Relaxed structures: Pnma Ca3SiO(110) on P-3m1 ZrSe2(0001)

1 cell of Ca3SiO(110) on 6 of ZrSe2(0001), with [001] along [1-100]; the film is strained by −0.8% and −1.2% in the plane and +0.6% along its normal. The learned potential PET-MAD placed the film on the substrate, for up to three pairs of terminations. DFT then relaxed up to 6 Å on each side of the interface, with the rest of the substrate held and the rest of the film rigid, and the same atoms of each slab alone.

The interface (54 Ca, 18 O, 48 Se, 18 Si and 24 Zr atoms), relaxed in r2SCAN+rVV10:
162
Lattice="0 6.5747 0 -11.3877 0 0 0 0 61.44" pbc="T T F"
Se -9.488 1.095 6.79
Se -5.692 1.095 6.79
Se -1.897 1.095 6.79
Se -11.386 4.383 6.79
Se -7.59 4.383 6.79
Se -3.795 4.383 6.79
Zr -9.495 3.279 8.352
Zr -5.699 3.279 8.352
Zr -1.903 3.279 8.352
Zr -7.597 6.566 8.352
Zr -3.801 6.566 8.352
Zr -0.005 6.566 8.352
Se -7.593 2.193 9.909
Se -3.797 2.193 9.909
Se -0.002 2.193 9.909
Se -9.491 5.48 9.909
Se -5.695 5.48 9.909
Se -1.899 5.48 9.909
Se -9.49 1.096 12.928
Se -5.694 1.096 12.928
Se -1.898 1.096 12.928
Se -7.592 4.383 12.928
Se -3.796 4.383 12.928
Se 0 4.383 12.928
Zr -7.592 0 14.496
Zr -3.796 0 14.496
Zr 0 0 14.496
Zr -9.49 3.287 14.496
Zr -5.694 3.287 14.496
Zr -1.898 3.287 14.496
Se -7.592 2.192 16.063
Se -3.796 2.192 16.063
Se 0 2.192 16.063
Se -9.49 5.479 16.063
Se -5.694 5.479 16.063
Se -1.898 5.479 16.063
Se -9.49 1.096 19.12
Se -5.694 1.096 19.12
Se -1.898 1.096 19.12
Se -7.592 4.383 19.12
Se -3.796 4.383 19.12
Se 0 4.383 19.12
Zr -7.592 0 20.688
Zr -3.796 0 20.688
Zr 0 0 20.688
Zr -9.49 3.287 20.688
Zr -5.694 3.287 20.688
Zr -1.898 3.287 20.688
Se -7.592 2.192 22.256
Se -3.796 2.192 22.256
Se 0 2.192 22.256
Se -9.49 5.479 22.256
Se -5.694 5.479 22.256
Se -1.898 5.479 22.256
Se -1.854 1.095 25.245
Se -5.741 1.168 25.234
Se -11.309 4.435 25.248
Se -3.826 4.42 25.191
Se -9.458 1.173 25.288
Se -7.609 4.492 25.257
Zr -1.879 3.322 26.638
Zr -3.874 0.027 26.693
Zr -11.273 0.013 26.8
Zr -5.779 3.375 26.783
Zr -7.59 0.112 26.898
Zr -9.388 3.372 26.865
Se -3.778 2.243 28.293
Se -0.026 2.237 28.355
Se -1.927 5.482 28.404
Se -5.641 5.587 28.422
Se -9.473 5.564 28.531
Se -7.539 2.3 28.606
Ca -1.975 1.461 30.394
Ca -5.094 3.644 30.513
Ca -10.686 3.846 30.638
Si -2.184 4.862 30.718
O -0.243 1.887 31.868
O -5.939 5.013 31.986
Ca -7.061 0.195 32.387
Ca -4.06 5.484 33.032
Ca -0.832 6.524 32.989
Si -4.167 1.917 33.123
Ca -1.466 3.255 33.147
Ca -9.879 1.941 33.306
Si -9.646 4.954 33.265
Ca -6.821 3.642 33.437
O -7.836 1.727 34.385
O -2.119 5.106 34.431
Ca -8.724 6.541 35.627
Ca -5.887 1.488 35.689
Ca -2.859 0.246 35.805
Ca -3.286 3.557 35.793
Ca -0.21 4.867 35.802
Si -0.208 1.755 35.851
Ca -8.684 3.273 36.01
Si -5.926 5.032 35.988
O -4.012 1.753 37.168
O -9.705 5.04 37.168
Ca -10.749 0.159 38.4
Si -7.821 1.761 38.545
Ca -2.111 1.967 38.528
Ca -5.115 3.347 38.478
Si -2.103 5.052 38.512
Ca -7.8 5.256 38.522
Ca -4.809 0.065 38.583
Ca -10.552 3.448 38.663
O -0.219 1.753 39.892
O -5.913 5.041 39.892
Ca -1.268 0.057 41.12
Si -4.004 1.745 41.238
Ca -7.011 3.44 41.201
Ca -6.706 0.158 41.305
Ca -9.708 1.542 41.25
Ca -4.019 4.829 41.256
Si -9.721 5.029 41.27
Ca -1.072 3.346 41.382
O -7.81 1.753 42.614
O -2.116 5.04 42.614
Ca -3.16 0.159 43.846
Ca -8.914 3.347 43.924
Ca -8.607 0.065 44.029
Si -0.231 1.761 43.991
Ca -5.91 1.967 43.974
Si -5.902 5.052 43.958
Ca -0.211 5.256 43.968
Ca -2.963 3.448 44.109
O -4.018 1.753 45.338
O -9.711 5.041 45.338
Ca -5.066 0.057 46.566
Ca -10.81 3.44 46.647
Ca -2.119 1.542 46.697
Si -7.802 1.745 46.684
Ca -7.817 4.829 46.703
Si -2.132 5.029 46.716
Ca -10.504 0.158 46.751
Ca -4.87 3.346 46.828
O -0.221 1.753 48.061
O -5.914 5.04 48.061
Ca -6.958 0.159 49.292
Si -9.681 5.023 49.302
Si -4.044 1.761 49.387
Ca -1.398 3.237 49.428
Ca -4.016 5.24 49.405
Ca -0.93 6.495 49.393
Ca -9.726 1.997 49.49
Ca -6.848 3.489 49.555
O -2.13 5.002 50.733
O -7.792 1.781 50.835
Ca -8.83 6.495 51.898
Ca -2.694 0.312 52.018
Ca -5.754 1.601 51.96
Si -6.022 5.13 51.974
Si -0.042 1.637 52.125
Ca -0.268 4.63 52.166
Ca -3.439 3.677 52.271
Ca -8.69 3.329 52.541
O -9.766 5.056 53.3
O -3.954 1.639 53.43
Ca -4.747 6.277 54.477
Si -2.114 5.204 54.611
Ca -2.121 2.13 54.702
Ca -10.8 6.289 54.683

The strained slab of Pnma Ca3SiO(110) alone (54 Ca, 18 O and 18 Si atoms), relaxed in r2SCAN+rVV10:
90
Lattice="0 6.5747 0 -11.3877 0 0 0 0 38.4" pbc="T T F"
Ca -2.116 1.436 7.088
Ca -4.828 3.832 7.129
Si -2.14 4.91 7.164
Ca -10.885 3.835 7.299
O -0.283 1.912 8.373
O -5.871 5.04 8.522
Ca -6.941 0.187 9.305
Ca -0.829 6.46 9.518
Ca -3.984 5.462 9.648
Si -4.182 1.904 9.669
Ca -1.518 3.242 9.772
Si -9.623 4.964 9.798
Ca -9.88 1.93 9.855
Ca -6.787 3.616 9.943
O -7.832 1.741 10.976
O -2.107 5.109 11.068
Ca -8.757 0.014 12.25
Ca -5.893 1.535 12.326
Ca -2.847 0.275 12.398
Si -0.196 1.766 12.406
Ca -3.294 3.605 12.421
Ca -0.22 4.877 12.406
Si -5.942 5.072 12.504
Ca -8.669 3.315 12.574
O -4.014 1.782 13.752
O -9.707 5.069 13.752
Ca -10.751 0.188 14.983
Si -7.822 1.79 15.128
Ca -2.113 1.996 15.111
Ca -5.117 3.376 15.061
Si -2.105 5.081 15.095
Ca -7.802 5.285 15.105
Ca -4.81 0.094 15.166
Ca -10.554 3.477 15.246
O -0.221 1.782 16.475
O -5.914 5.069 16.475
Ca -1.27 0.086 17.704
Ca -9.71 1.571 17.834
Si -4.005 1.774 17.821
Ca -7.013 3.469 17.784
Ca -4.021 4.857 17.84
Ca -6.708 0.187 17.888
Si -9.723 5.058 17.853
Ca -1.074 3.375 17.966
O -7.812 1.782 19.198
O -2.118 5.069 19.198
Ca -3.162 0.188 20.429
Ca -8.916 3.376 20.507
Si -5.904 5.081 20.542
Ca -8.609 0.094 20.613
Si -0.233 1.79 20.574
Ca -5.912 1.996 20.557
Ca -0.213 5.285 20.551
Ca -2.965 3.477 20.692
O -4.019 1.782 21.921
O -9.713 5.069 21.922
Ca -5.068 0.086 23.15
Ca -10.812 3.469 23.23
Ca -10.506 0.187 23.334
Ca -2.121 1.571 23.28
Si -7.804 1.774 23.267
Ca -7.819 4.857 23.286
Si -2.134 5.058 23.299
Ca -4.872 3.375 23.412
O -0.223 1.782 24.644
O -5.916 5.069 24.644
Ca -6.96 0.188 25.875
Si -9.683 5.052 25.885
Si -4.046 1.79 25.97
Ca -1.4 3.266 26.011
Ca -4.018 5.269 25.988
Ca -0.932 6.523 25.976
Ca -9.727 2.026 26.073
Ca -6.85 3.518 26.138
O -2.132 5.03 27.317
O -7.794 1.81 27.418
Ca -5.756 1.63 28.544
Ca -8.832 6.524 28.481
Ca -2.696 0.341 28.601
Si -6.024 5.159 28.557
Si -0.044 1.666 28.709
Ca -0.27 4.658 28.749
Ca -3.44 3.706 28.854
Ca -8.692 3.358 29.125
O -9.768 5.085 29.884
O -3.955 1.667 30.013
Ca -4.749 6.306 31.06
Si -2.115 5.233 31.194
Ca -2.123 2.158 31.286
Ca -10.802 6.318 31.266

The interface (54 Ca, 18 O, 48 Se, 18 Si and 24 Zr atoms), relaxed in r2SCAN+rVV10:
162
Lattice="0 6.5747 0 -11.3877 0 0 0 0 61.44" pbc="T T F"
Se -9.488 1.095 6.774
Se -5.692 1.095 6.774
Se -1.897 1.095 6.774
Se -11.386 4.383 6.774
Se -7.59 4.383 6.774
Se -3.795 4.383 6.774
Zr -9.495 3.279 8.337
Zr -5.699 3.279 8.337
Zr -1.903 3.279 8.337
Zr -7.597 6.566 8.337
Zr -3.801 6.566 8.337
Zr -0.005 6.566 8.337
Se -7.593 2.193 9.894
Se -3.797 2.193 9.894
Se -0.002 2.193 9.894
Se -9.491 5.48 9.894
Se -5.695 5.48 9.894
Se -1.899 5.48 9.894
Se -9.49 1.096 12.913
Se -5.694 1.096 12.913
Se -1.898 1.096 12.913
Se -7.592 4.383 12.913
Se -3.796 4.383 12.913
Se 0 4.383 12.913
Zr -7.592 0 14.48
Zr -3.796 0 14.48
Zr 0 0 14.48
Zr -9.49 3.287 14.48
Zr -5.694 3.287 14.48
Zr -1.898 3.287 14.48
Se -7.592 2.192 16.048
Se -3.796 2.192 16.048
Se 0 2.192 16.048
Se -9.49 5.479 16.048
Se -5.694 5.479 16.048
Se -1.898 5.479 16.048
Se -9.49 1.096 19.105
Se -5.694 1.096 19.105
Se -1.898 1.096 19.105
Se -7.592 4.383 19.105
Se -3.796 4.383 19.105
Se 0 4.383 19.105
Zr -7.592 0 20.673
Zr -3.796 0 20.673
Zr 0 0 20.673
Zr -9.49 3.287 20.673
Zr -5.694 3.287 20.673
Zr -1.898 3.287 20.673
Se -7.592 2.192 22.24
Se -3.796 2.192 22.24
Se 0 2.192 22.24
Se -9.49 5.479 22.24
Se -5.694 5.479 22.24
Se -1.898 5.479 22.24
Se -5.737 1.105 25.169
Se -1.84 1.125 25.244
Se -9.539 1.176 25.235
Se -7.667 4.427 25.209
Se -3.764 4.354 25.237
Se -11.383 4.431 25.28
Zr -3.795 0.005 26.626
Zr -5.799 3.289 26.664
Zr -7.702 0.063 26.751
Zr -1.798 3.274 26.805
Zr -11.31 0.056 26.858
Zr -9.51 3.366 26.882
Se -5.711 5.509 28.263
Se -3.862 2.162 28.399
Se -7.552 2.268 28.396
Se -1.947 5.495 28.357
Se -11.381 2.245 28.532
Se -9.452 5.556 28.583
Ca -3.942 4.686 30.351
Ca -7.122 0.279 30.48
Ca -1.327 0.599 30.616
Si -4.215 1.533 30.699
O -7.984 1.654 31.948
O -2.285 5.115 31.86
Ca -9.111 3.401 32.409
Ca -6.108 2.139 32.997
Ca -2.912 3.208 33.018
Si -6.21 5.139 33.1
Ca -3.505 6.501 33.102
Si -0.316 1.62 33.267
Ca -0.538 5.168 33.269
Ca -8.856 0.279 33.396
O -4.18 1.747 34.419
O -9.889 4.958 34.361
Ca -10.817 3.236 35.649
Ca -5.327 0.152 35.72
Ca -7.95 4.705 35.676
Ca -2.27 1.51 35.783
Ca -4.953 3.41 35.839
Si -2.274 4.962 35.844
Si -7.975 1.694 35.941
Ca -10.712 6.539 35.95
O -0.382 1.685 37.151
O -6.075 4.972 37.151
Ca -7.119 0.091 38.383
Si -4.19 1.693 38.527
Ca -9.868 1.899 38.511
Ca -1.485 3.279 38.461
Si -9.861 4.984 38.495
Ca -4.17 5.188 38.505
Ca -6.922 3.38 38.645
Ca -1.178 6.572 38.566
O -7.977 1.685 39.875
O -2.282 4.972 39.875
Ca -9.025 6.564 41.103
Ca -6.078 1.474 41.233
Si -0.373 1.677 41.22
Ca -3.381 3.372 41.183
Ca -0.388 4.76 41.239
Ca -3.075 0.09 41.287
Si -6.091 4.961 41.252
Ca -8.829 3.278 41.365
O -4.18 1.685 42.597
O -9.873 4.972 42.597
Ca -10.917 0.091 43.829
Ca -5.284 3.279 43.907
Si -2.271 4.984 43.941
Si -7.989 1.693 43.974
Ca -2.279 1.899 43.957
Ca -7.968 5.188 43.951
Ca -4.977 6.572 44.012
Ca -10.72 3.38 44.092
O -0.387 1.685 45.321
O -6.081 4.972 45.321
Ca -1.436 6.564 46.549
Ca -7.18 3.372 46.629
Ca -6.874 0.09 46.733
Ca -9.876 1.474 46.679
Si -4.172 1.677 46.667
Ca -4.187 4.76 46.685
Si -9.889 4.961 46.699
Ca -1.24 3.278 46.811
O -7.979 1.685 48.043
O -2.284 4.972 48.043
Ca -3.328 0.091 49.275
Si -0.379 1.678 49.305
Ca -9.038 3.385 49.271
Ca -6.073 1.899 49.393
Si -6.057 5.015 49.353
Ca -8.874 0.12 49.508
Ca -3.027 3.298 49.472
Ca -0.38 5.227 49.467
O -4.172 1.689 50.711
O -9.841 5.006 50.811
Si -8.063 1.773 51.934
Ca -10.883 3.159 51.897
Ca -7.8 4.83 51.932
Ca -4.748 3.523 52.046
Si -2.094 4.864 52.136
Ca -5.452 0.294 52.188
Ca -2.313 1.273 52.155
Ca -10.733 0.001 52.502
O -0.428 1.714 53.291
O -6.02 4.859 53.416
Ca -6.819 2.895 54.446
Si -4.179 1.843 54.591
Ca -1.482 2.95 54.663
Ca -4.223 5.369 54.714

The strained slab of Pnma Ca3SiO(110) alone (54 Ca, 18 O and 18 Si atoms), relaxed in r2SCAN+rVV10:
90
Lattice="0 6.5747 0 -11.3877 0 0 0 0 38.4" pbc="T T F"
Ca -6.892 0.47 7.112
Ca -4.168 4.646 7.063
Si -4.207 1.556 7.152
Ca -1.561 0.492 7.297
O -2.35 5.129 8.361
O -7.946 1.672 8.504
Ca -9.03 3.37 9.338
Ca -2.921 3.112 9.531
Ca -6.061 2.108 9.63
Si -6.252 5.114 9.654
Ca -3.59 6.462 9.742
Si -0.32 1.608 9.807
Ca -0.571 5.139 9.844
Ca -8.851 0.233 9.912
O -9.913 4.958 10.968
O -4.189 1.737 11.059
Ca -10.872 3.276 12.288
Ca -7.981 4.74 12.327
Ca -5.36 0.19 12.357
Ca -2.3 1.511 12.391
Ca -4.958 3.432 12.437
Si -2.291 4.965 12.409
Ca -10.718 0 12.523
Si -8.013 1.718 12.467
O -0.406 1.704 13.743
O -6.099 4.991 13.743
Ca -7.143 0.11 14.974
Si -4.215 1.712 15.119
Ca -9.893 1.918 15.102
Ca -1.51 3.298 15.053
Si -9.885 5.003 15.087
Ca -4.194 5.207 15.097
Ca -1.203 0.016 15.158
Ca -6.946 3.399 15.238
O -8.001 1.704 16.466
O -2.307 4.992 16.467
Ca -9.05 0.008 17.695
Ca -6.103 1.493 17.825
Si -0.398 1.696 17.812
Ca -3.406 3.391 17.775
Ca -0.413 4.779 17.831
Si -6.115 4.98 17.845
Ca -3.1 0.109 17.879
Ca -8.854 3.297 17.957
O -4.205 1.704 19.189
O -9.898 4.991 19.189
Ca -10.942 0.11 20.421
Ca -2.304 1.918 20.549
Ca -5.308 3.298 20.499
Si -2.296 5.003 20.533
Ca -7.993 5.207 20.543
Ca -5.001 0.016 20.604
Si -8.013 1.712 20.566
Ca -10.745 3.399 20.684
O -0.412 1.704 21.913
O -6.105 4.992 21.913
Ca -1.46 0.008 23.141
Ca -7.204 3.391 23.221
Ca -6.899 0.109 23.325
Ca -9.901 1.493 23.271
Si -4.196 1.696 23.258
Ca -4.211 4.779 23.277
Si -9.914 4.98 23.291
Ca -1.264 3.297 23.403
O -8.003 1.704 24.635
O -2.309 4.991 24.635
Ca -3.352 0.11 25.867
Si -0.403 1.697 25.897
Ca -9.063 3.404 25.863
Si -6.081 5.034 25.945
Ca -6.097 1.918 25.985
Ca -8.899 0.139 26.1
Ca -3.052 3.317 26.064
Ca -0.405 5.246 26.059
O -4.197 1.708 27.302
O -9.866 5.025 27.403
Si -8.087 1.792 28.526
Ca -10.907 3.179 28.489
Ca -7.824 4.849 28.524
Ca -4.772 3.542 28.638
Ca -2.338 1.292 28.747
Si -2.119 4.883 28.728
Ca -5.477 0.313 28.78
Ca -10.757 0.02 29.094
O -0.453 1.734 29.883
O -6.045 4.878 30.008
Ca -6.844 2.914 31.038
Si -4.203 1.862 31.183
Ca -1.507 2.969 31.255
Ca -4.247 5.388 31.306

The interface (54 Ca, 18 O, 48 Se, 18 Si and 24 Zr atoms), relaxed in r2SCAN+rVV10:
162
Lattice="0 6.5747 0 -11.3877 0 0 0 0 61.44" pbc="T T F"
Se -9.488 1.095 6.721
Se -5.692 1.095 6.721
Se -1.897 1.095 6.721
Se -11.386 4.383 6.721
Se -7.59 4.383 6.721
Se -3.795 4.383 6.721
Zr -9.495 3.279 8.283
Zr -5.699 3.279 8.283
Zr -1.903 3.279 8.283
Zr -7.597 6.566 8.283
Zr -3.801 6.566 8.283
Zr -0.005 6.566 8.283
Se -7.593 2.193 9.841
Se -3.797 2.193 9.841
Se -0.002 2.193 9.841
Se -9.491 5.48 9.841
Se -5.695 5.48 9.841
Se -1.899 5.48 9.841
Se -9.49 1.096 12.859
Se -5.694 1.096 12.859
Se -1.898 1.096 12.859
Se -7.592 4.383 12.859
Se -3.796 4.383 12.859
Se 0 4.383 12.859
Zr -7.592 0 14.427
Zr -3.796 0 14.427
Zr 0 0 14.427
Zr -9.49 3.287 14.427
Zr -5.694 3.287 14.427
Zr -1.898 3.287 14.427
Se -7.592 2.192 15.995
Se -3.796 2.192 15.995
Se 0 2.192 15.995
Se -9.49 5.479 15.995
Se -5.694 5.479 15.995
Se -1.898 5.479 15.995
Se -9.49 1.096 19.052
Se -5.694 1.096 19.052
Se -1.898 1.096 19.052
Se -7.592 4.383 19.052
Se -3.796 4.383 19.052
Se 0 4.383 19.052
Zr -7.592 0 20.619
Zr -3.796 0 20.619
Zr 0 0 20.619
Zr -9.49 3.287 20.619
Zr -5.694 3.287 20.619
Zr -1.898 3.287 20.619
Se -7.592 2.192 22.187
Se -3.796 2.192 22.187
Se 0 2.192 22.187
Se -9.49 5.479 22.187
Se -5.694 5.479 22.187
Se -1.898 5.479 22.187
Se -5.729 1.121 25.125
Se -3.764 4.374 25.149
Se -1.834 1.138 25.193
Se -9.509 1.153 25.218
Se -7.684 4.433 25.172
Se -11.358 4.46 25.259
Zr -5.791 3.337 26.621
Zr -3.819 6.569 26.579
Zr -7.621 0.06 26.742
Zr -1.817 3.283 26.725
Zr -11.319 0.089 26.827
Zr -9.516 3.323 26.842
Se -3.845 2.198 28.189
Se -5.653 5.448 28.258
Se -7.545 2.244 28.432
Se -9.398 5.551 28.442
Se -0.043 2.252 28.496
Se -1.963 5.579 28.455
Ca -5.5 0.914 30.231
Ca -2.523 3.176 30.509
Ca -11.165 5.212 30.634
Si -2.596 6.343 30.669
O -0.625 3.263 31.799
O -6.269 6.361 31.908
Ca -7.273 4.583 32.534
Ca -1.451 1.307 32.874
Ca -4.392 6.046 33.014
Ca -10.171 2.865 33.062
Si -4.419 2.914 33.06
Si -10.051 6.295 33.205
Ca -7.156 1.168 33.313
Ca -1.5 4.582 33.339
O -8.177 3.043 34.289
O -2.467 6.349 34.436
Ca -3.489 1.486 35.598
Ca -9.136 4.745 35.623
Ca -6.24 3.272 35.662
Si -0.554 3.048 35.826
Ca -0.557 6.525 35.783
Ca -9.023 1.461 35.871
Si -6.241 6.333 35.865
Ca -3.364 4.811 35.961
O -4.356 3.062 37.124
O -10.05 6.349 37.123
Ca -5.399 1.368 38.355
Ca -11.153 4.754 38.433
Ca -10.847 1.462 38.538
Ca -2.45 2.846 38.477
Si -8.141 3.05 38.468
Ca -8.149 6.134 38.483
Si -2.471 6.34 38.5
Ca -5.203 4.654 38.618
O -0.563 3.061 39.847
O -6.257 6.349 39.847
Ca -7.306 1.47 41.076
Si -4.372 3.073 41.225
Ca -10.057 3.273 41.212
Ca -1.662 4.661 41.156
Si -10.042 6.357 41.193
Ca -4.359 6.56 41.206
Ca -1.356 1.369 41.26
Ca -7.11 4.755 41.338
O -8.154 3.062 42.57
O -2.461 6.349 42.57
Ca -9.198 1.368 43.801
Ca -6.249 2.846 43.923
Si -0.552 3.05 43.914
Ca -3.564 4.754 43.879
Ca -0.56 6.134 43.929
Si -6.269 6.34 43.946
Ca -3.257 1.462 43.985
Ca -9.001 4.654 44.064
O -4.361 3.061 45.293
O -10.056 6.349 45.293
Ca -11.104 1.47 46.522
Ca -5.46 4.661 46.602
Si -2.453 6.357 46.639
Ca -5.155 1.369 46.706
Si -8.17 3.073 46.671
Ca -2.468 3.273 46.658
Ca -8.157 6.56 46.652
Ca -10.908 4.755 46.784
O -0.565 3.062 48.016
O -6.259 6.349 48.016
Ca -1.609 1.368 49.247
Si -4.373 3.056 49.298
Ca -7.322 4.703 49.299
Ca -4.358 6.095 49.34
Si -10.072 6.373 49.296
Ca -10.058 2.83 49.42
Ca -7.119 1.418 49.492
Ca -1.403 4.666 49.553
O -2.489 6.348 50.69
O -8.152 3.081 50.816
Ca -3.563 1.495 51.747
Ca -9.27 4.877 51.865
Si -6.305 6.36 51.913
Si -0.532 3.186 52.083
Ca -0.665 0.142 52.178
Ca -6.194 3.296 52.151
Ca -9.075 1.457 52.429
Ca -3.382 4.795 52.352
O -10.138 6.327 53.279
O -4.342 2.771 53.425
Ca -5.145 0.772 54.442
Ca -2.392 2.722 54.611
Si -2.456 6.306 54.696
Ca -11.15 5.209 54.758

The strained slab of Pnma Ca3SiO(110) alone (54 Ca, 18 O and 18 Si atoms), relaxed in r2SCAN+rVV10:
90
Lattice="0 6.5747 0 -11.3877 0 0 0 0 38.4" pbc="T T F"
Ca -5.181 0.844 6.998
Ca -2.574 3.354 7.134
Si -2.499 6.36 7.075
Ca -11.204 5.304 7.335
O -0.63 3.337 8.357
O -6.216 6.357 8.499
Ca -1.551 1.311 9.394
Ca -7.244 4.653 9.384
Ca -10.188 2.863 9.696
Si -4.435 2.913 9.651
Ca -4.324 6.021 9.653
Si -10.026 6.324 9.828
Ca -7.098 1.23 9.894
Ca -1.486 4.6 9.998
O -8.183 3.05 10.944
O -2.465 6.359 11.093
Ca -3.502 1.509 12.211
Ca -6.259 3.274 12.345
Ca -9.179 4.726 12.29
Ca -0.569 0.004 12.411
Si -0.563 3.073 12.449
Ca -8.994 1.441 12.495
Si -6.256 6.335 12.462
Ca -3.365 4.84 12.621
O -4.365 3.07 13.755
O -10.059 6.357 13.755
Ca -5.408 1.376 14.987
Ca -2.459 2.854 15.109
Si -8.15 3.058 15.099
Ca -11.162 4.763 15.065
Ca -8.158 6.143 15.115
Si -2.48 6.349 15.132
Ca -10.855 1.47 15.17
Ca -5.211 4.662 15.25
O -0.572 3.069 16.479
O -6.266 6.357 16.479
Ca -7.315 1.478 17.707
Ca -10.066 3.281 17.843
Ca -1.671 4.67 17.788
Si -10.051 6.365 17.825
Ca -4.368 6.568 17.837
Ca -1.365 1.377 17.892
Si -4.38 3.081 17.857
Ca -7.119 4.764 17.969
O -8.163 3.07 19.202
O -2.47 6.357 19.201
Ca -9.207 1.376 20.433
Si -0.561 3.058 20.545
Ca -3.573 4.763 20.511
Ca -3.266 1.47 20.616
Ca -6.258 2.854 20.555
Ca -0.569 6.143 20.561
Si -6.278 6.349 20.578
Ca -9.01 4.662 20.696
O -4.37 3.069 21.925
O -10.065 6.357 21.925
Ca -11.113 1.478 23.154
Ca -5.469 4.67 23.234
Ca -5.163 1.377 23.338
Si -8.179 3.081 23.303
Ca -2.476 3.281 23.29
Si -2.461 6.365 23.271
Ca -8.166 6.568 23.284
Ca -10.917 4.764 23.416
O -0.574 3.07 24.648
O -6.268 6.357 24.648
Ca -1.617 1.376 25.879
Si -4.382 3.064 25.93
Ca -7.331 4.711 25.931
Si -10.081 6.381 25.928
Ca -4.367 6.103 25.971
Ca -7.128 1.426 26.124
Ca -10.067 2.839 26.052
Ca -1.412 4.675 26.184
O -2.498 6.356 27.322
O -8.161 3.09 27.448
Ca -3.572 1.504 28.379
Ca -9.278 4.885 28.497
Si -6.314 6.368 28.545
Si -0.541 3.194 28.715
Ca -0.673 0.15 28.81
Ca -6.203 3.304 28.783
Ca -3.391 4.803 28.983
Ca -9.084 1.465 29.061
O -10.147 6.335 29.911
O -4.351 2.78 30.057
Ca -5.154 0.78 31.074
Ca -2.401 2.73 31.243
Si -2.465 6.314 31.328
Ca -11.159 5.217 31.39
